Relaxed surfaces of LiTeBO5 (Cc)

Miller indices refer to the conventional cell with roughly a = 6.5 Å, b = 7.7 Å, c = 7.0 Å, beta = 117.7°. A slab's termination, or an adsorbate's site, needn't be the most stable one. Unless it was free, the lattice is the bulk crystal's, which may come from another functional.

A (110) slab (6 B, 6 Li, 30 O and 6 Te atoms), relaxed in r2SCAN with the first 16 atoms held:
48
Lattice="5.0478 0 0 2.0594 6.6663 0 0 0 26.965" pbc="T T F"
O 3.482 1.173 11.743
Li 1.69 1.995 11.799
O 6.464 4.904 12.006
B 2.684 5.635 11.997
O 3.829 4.717 12.272
O 0.656 0.11 12.94
O 5.403 2.697 13.001
Te 4.249 1.235 13.492
Te 5.312 4.558 13.466
O 2.834 2.375 14.021
O 5.189 6.415 13.965
O 1.71 4.398 14.714
B 2.865 3.488 14.97
O 4.136 4.245 14.952
Li 3.595 6.617 15.032
O 5.071 1.267 15.222
O 6.482 5.977 7.166
O 2.446 3.047 7.444
Li 4.778 6.602 7.355
O 4.778 2.885 7.64
B 3.647 3.637 7.81
O 1.28 0.829 8.29
O 3.723 4.926 8.288
Te 2.153 6.013 8.825
Te 1.205 2.655 8.851
O 6.162 4.471 9.426
O 3.693 0.4 9.505
O 2.684 2.518 10.053
O 5.105 2.239 10.314
B 3.792 1.579 10.358
Li 4.826 5.359 10.572
O 2.992 6.091 10.581
O 2.583 3.036 16.382
Li 5.798 3.743 16.436
O 3.449 0.157 16.62
B 4.742 0.846 16.6
O 2.86 6.552 16.897
O 4.819 1.99 17.489
O 4.458 4.623 17.574
Te 4.363 6.455 18.078
Te 3.38 3.099 18.156
O 2.175 1.614 18.628
O 1.866 4.248 18.624
B 1.918 5.507 19.137
O 5.831 6.264 19.314
O 3.098 6.148 19.513
Li 5.506 1.806 19.598
O 4.123 3.052 19.803

A (010) slab (6 B, 6 Li, 30 O and 6 Te atoms), relaxed in r2SCAN with the first 20 atoms held:
48
Lattice="6.4665 0 0 -3.2513 6.1922 0 0 0 27.0103" pbc="T T F"
O 1.384 3.926 11.322
O 3.415 5.319 11.32
O 3.01 0.83 11.812
O 5.041 2.223 11.814
B 2.398 4.609 12.127
Li 0.584 1.301 12.346
O -0.839 4.604 12.695
O 3.066 3.654 13.061
O 1.734 5.549 13.078
Te 4.823 3.064 13.527
Te -0.036 6.16 13.483
O 1.458 0.558 13.95
O 0.126 2.453 13.932
O 4.02 1.508 14.315
Li 2.192 4.397 14.665
B 0.79 1.513 14.883
O -1.849 3.926 15.199
O 0.182 5.319 15.197
O -0.223 0.83 15.688
O 1.807 2.223 15.69
O -0.421 0.983 7.922
O 1.743 2.036 8.015
B 0.338 2.097 8.061
Li 3.107 0.391 8.702
O -0.044 3.236 8.795
O 2.284 4.641 8.763
O -1.645 5.509 9.084
Te 3.189 6.15 9.608
Te 1.736 3.078 9.694
O 4.661 0.491 10.125
O 3.479 2.493 10.06
Li -1.399 3.921 10.193
O 0.835 1.525 10.468
B 4.058 1.473 11.045
B -0.801 4.569 15.965
O 2.443 4.621 16.543
Li 3.46 0.825 16.817
O -0.198 3.587 16.885
O -1.38 5.589 16.95
Te -3.123 6.174 17.316
Te 1.581 3.054 17.402
O 3.214 2.413 17.927
O 4.815 0.14 18.215
O 0.676 1.545 18.248
Li -1.752 3.487 18.308
B 1.946 5.193 18.949
O 3.35 5.132 18.995
O 1.187 4.079 19.088

A (22-1) slab (10 B, 10 Li, 50 O and 10 Te atoms), relaxed in r2SCAN with the first 34 atoms held:
80
Lattice="5.0478 0 0 -0.0231 12.3844 0 0 0 28.3148" pbc="T T F"
O 1.746 6.73 11.424
B 0.602 7.685 11.511
O 3.459 9.825 12.096
Li 4.501 1.279 12.21
O 0.751 3.905 12.175
Te 3.23 6.138 12.473
Li 1.667 10.567 12.454
O 0.633 8.392 12.811
O 2.989 2.43 12.877
B 0.782 4.584 13.47
O 4.675 5.525 13.571
O 3.106 7.676 13.627
O 1.417 0.805 13.73
O 2.054 5.294 13.736
Te 4.226 9.231 13.742
O 0.332 10.771 13.831
O 3.829 0.533 13.907
B 2.684 1.487 13.994
O 0.493 3.627 14.579
Li 1.512 7.466 14.693
O 2.811 10.092 14.657
Li 3.75 4.369 14.937
Te 0.241 12.324 14.956
O 2.716 2.195 15.294
O 0.001 8.617 15.36
B 2.841 10.771 15.953
O 0.141 1.478 16.11
O 1.686 11.711 16.054
Te 1.26 3.033 16.225
O 3.476 6.992 16.213
O 4.113 11.481 16.219
O 2.415 4.574 16.314
O 0.84 6.719 16.39
B 4.744 7.674 16.477
O 4.311 9.433 7.138
Li 2.641 10.085 7.708
O 1.709 8.434 8.026
O 4.157 7.492 8.655
O 1.103 10.839 8.686
O 2.411 0.798 8.769
Te 0.132 9.069 8.757
O 4.753 0.667 8.852
B 3.599 1.215 9.338
O 1.449 3.684 9.671
Li 2.601 7.795 9.697
O 3.711 9.984 9.67
Te 1.111 12.31 9.897
Li 0.032 4.775 10.313
O 3.663 2.098 10.39
O 0.899 8.681 10.492
B 3.719 10.723 10.909
O 2.527 11.618 10.99
O 1.092 1.395 11.148
Te 2.152 3.032 11.218
O 4.405 6.97 11.221
O 4.945 11.507 11.154
O 3.355 4.601 11.324
O 2.555 9.818 17.086
O 4.846 3.869 17.152
Li 3.783 1.05 17.462
Te 2.32 6.152 17.462
Li 0.721 10.497 17.46
O 4.804 8.447 17.724
O 2.043 2.325 17.831
B 4.926 4.868 18.095
O 3.789 5.485 18.523
B 1.556 1.237 18.615
O 1.088 5.254 18.641
O 2.221 7.623 18.633
Te 3.363 9.251 18.747
O 0.228 1.059 18.807
O 4.314 10.969 18.839
O 2.535 0.412 19.041
O 1.708 9.924 19.589
Li 0.713 8.088 19.739
O 4.085 8.602 20.275
Te 4.19 12.29 20.282
B 1.769 10.825 20.656
O 2.967 11.104 21.247
O 0.641 11.388 21.154

A (22-1) slab (10 B, 10 Li, 50 O and 10 Te atoms), relaxed in r2SCAN with the first 34 atoms held:
80
Lattice="5.0478 0 0 -0.0231 12.3844 0 0 0 28.3148" pbc="T T F"
O 1.746 6.73 11.424
B 0.602 7.685 11.511
O 3.459 9.825 12.096
Li 4.501 1.279 12.21
O 0.751 3.905 12.175
Te 3.23 6.138 12.473
Li 1.667 10.567 12.454
O 0.633 8.392 12.811
O 2.989 2.43 12.877
B 0.782 4.584 13.47
O 4.675 5.525 13.571
O 3.106 7.676 13.627
O 1.417 0.805 13.73
O 2.054 5.294 13.736
Te 4.226 9.231 13.742
O 0.332 10.771 13.831
O 3.829 0.533 13.907
B 2.684 1.487 13.994
O 0.493 3.627 14.579
Li 1.512 7.466 14.693
O 2.811 10.092 14.657
Li 3.75 4.369 14.937
Te 0.241 12.324 14.956
O 2.716 2.195 15.294
O 0.001 8.617 15.36
B 2.841 10.771 15.953
O 0.141 1.478 16.11
O 1.686 11.711 16.054
Te 1.26 3.033 16.225
O 3.476 6.992 16.213
O 4.113 11.481 16.219
O 2.415 4.574 16.314
O 0.84 6.719 16.39
B 4.744 7.674 16.477
O 4.333 9.515 7.132
Li 2.612 10.08 7.635
O 1.695 8.432 8.014
O 4.158 7.479 8.667
Te 0.112 9.065 8.746
O 1.114 10.83 8.697
O 2.41 0.801 8.769
O 4.752 0.659 8.858
B 3.599 1.211 9.34
O 1.448 3.691 9.673
Li 2.593 7.795 9.693
O 3.708 9.976 9.68
Te 1.116 12.302 9.897
Li 0.04 4.807 10.316
O 3.662 2.099 10.389
O 0.897 8.676 10.484
B 3.723 10.723 10.913
O 2.538 11.629 10.995
O 1.089 1.398 11.142
Te 2.152 3.03 11.22
O 4.407 6.965 11.225
O 4.954 11.5 11.159
O 3.353 4.6 11.321
O 2.554 9.819 17.085
O 4.846 3.869 17.153
Li 3.781 1.052 17.466
Te 2.32 6.151 17.462
Li 0.721 10.503 17.465
O 4.802 8.447 17.725
O 2.042 2.321 17.83
B 4.927 4.868 18.095
O 3.791 5.487 18.523
B 1.552 1.237 18.619
O 1.09 5.253 18.642
O 2.222 7.623 18.632
Te 3.361 9.254 18.746
O 0.224 1.064 18.811
O 4.311 10.971 18.841
O 2.53 0.414 19.051
O 1.704 9.92 19.587
Li 0.71 8.085 19.73
O 4.084 8.601 20.274
Te 4.187 12.292 20.29
B 1.77 10.821 20.657
O 2.974 11.086 21.243
O 0.648 11.395 21.152

A (11-1) slab (6 B, 6 Li, 30 O and 6 Te atoms), relaxed in r2SCAN with the first 16 atoms held:
48
Lattice="5.0478 0 0 -2.0825 6.6766 0 0 0 27.5624" pbc="T T F"
O 1.657 1.91 11.736
O 3.895 0.279 11.839
O 0.24 5.131 12.026
O 2.652 4.812 12.089
B 1.508 5.666 12.525
Te -0.912 3.872 12.843
B 1.688 2.059 13.191
O 0.533 2.894 13.635
O 2.959 2.619 13.702
O 1.399 0.758 13.864
O 1.539 5.839 13.995
Li -0.392 1.313 14.472
O -1.036 4.87 14.486
Te 0.084 6.271 15.172
Li 2.418 4.279 15.397
O 3.321 0.991 15.827
O 1.934 4.808 5.789
O 2.969 4.326 6.211
O 0.639 0.413 7.462
O 3.347 0.731 7.47
Te 0.063 5.912 7.918
B 4.55 0.755 8.106
O 1.697 5.002 8.931
O -1.008 4.443 9.03
B 2.719 4.122 9.07
O 4.623 1.189 9.434
O 2.294 2.81 9.392
O 2.033 0.089 9.75
Li 0.494 3.556 9.947
Te 3.081 1.468 10.559
Li -1.447 6.392 11.12
O -0.808 2.861 11.235
O -1.393 6.671 16.278
O 0.889 5.097 16.461
O -0.727 3.295 16.576
O 1.673 2.912 16.651
B 0.548 3.776 17.102
Te 3.201 2.051 17.466
B 0.745 0.165 17.722
O 2.042 0.659 18.193
O -0.329 1.077 18.197
O -1.656 5.585 18.44
O 0.551 3.887 18.578
Li 1.518 6.087 18.798
O 3.024 2.863 19.119
Li 1.187 2.145 19.313
Te -0.726 4.664 19.85
O 0.568 5.834 20.403

A (11-1) slab (6 B, 6 Li, 30 O and 6 Te atoms), relaxed in r2SCAN with the first 16 atoms held:
48
Lattice="5.0478 0 0 -2.0825 6.6766 0 0 0 27.5624" pbc="T T F"
O 1.657 1.91 11.736
O 3.895 0.279 11.839
O 0.24 5.131 12.026
O 2.652 4.812 12.089
B 1.508 5.666 12.525
Te -0.912 3.872 12.843
B 1.688 2.059 13.191
O 0.533 2.894 13.635
O 2.959 2.619 13.702
O 1.399 0.758 13.864
O 1.539 5.839 13.995
Li -0.392 1.313 14.472
O -1.036 4.87 14.486
Te 0.084 6.271 15.172
Li 2.418 4.279 15.397
O 3.321 0.991 15.827
O 1.908 4.755 5.693
O 2.927 4.266 6.138
O 0.635 0.41 7.458
O 3.346 0.743 7.469
Te 0.065 5.919 7.919
B 4.549 0.759 8.104
O 1.703 5 8.926
O -1.006 4.43 9.013
B 2.721 4.118 9.066
O 4.624 1.187 9.435
O 2.291 2.807 9.392
O 2.034 0.086 9.752
Li 0.492 3.554 9.938
Te 3.081 1.468 10.559
Li -1.447 6.397 11.124
O -0.808 2.862 11.234
O -1.393 6.672 16.278
O 0.889 5.097 16.461
O -0.727 3.295 16.576
O 1.673 2.912 16.651
B 0.548 3.776 17.102
Te 3.201 2.051 17.466
B 0.745 0.165 17.722
O 2.042 0.659 18.193
O -0.329 1.077 18.197
O -1.656 5.585 18.439
O 0.551 3.887 18.578
Li 1.518 6.086 18.797
O 3.024 2.863 19.119
Li 1.187 2.144 19.313
Te -0.726 4.665 19.85
O 0.569 5.834 20.403
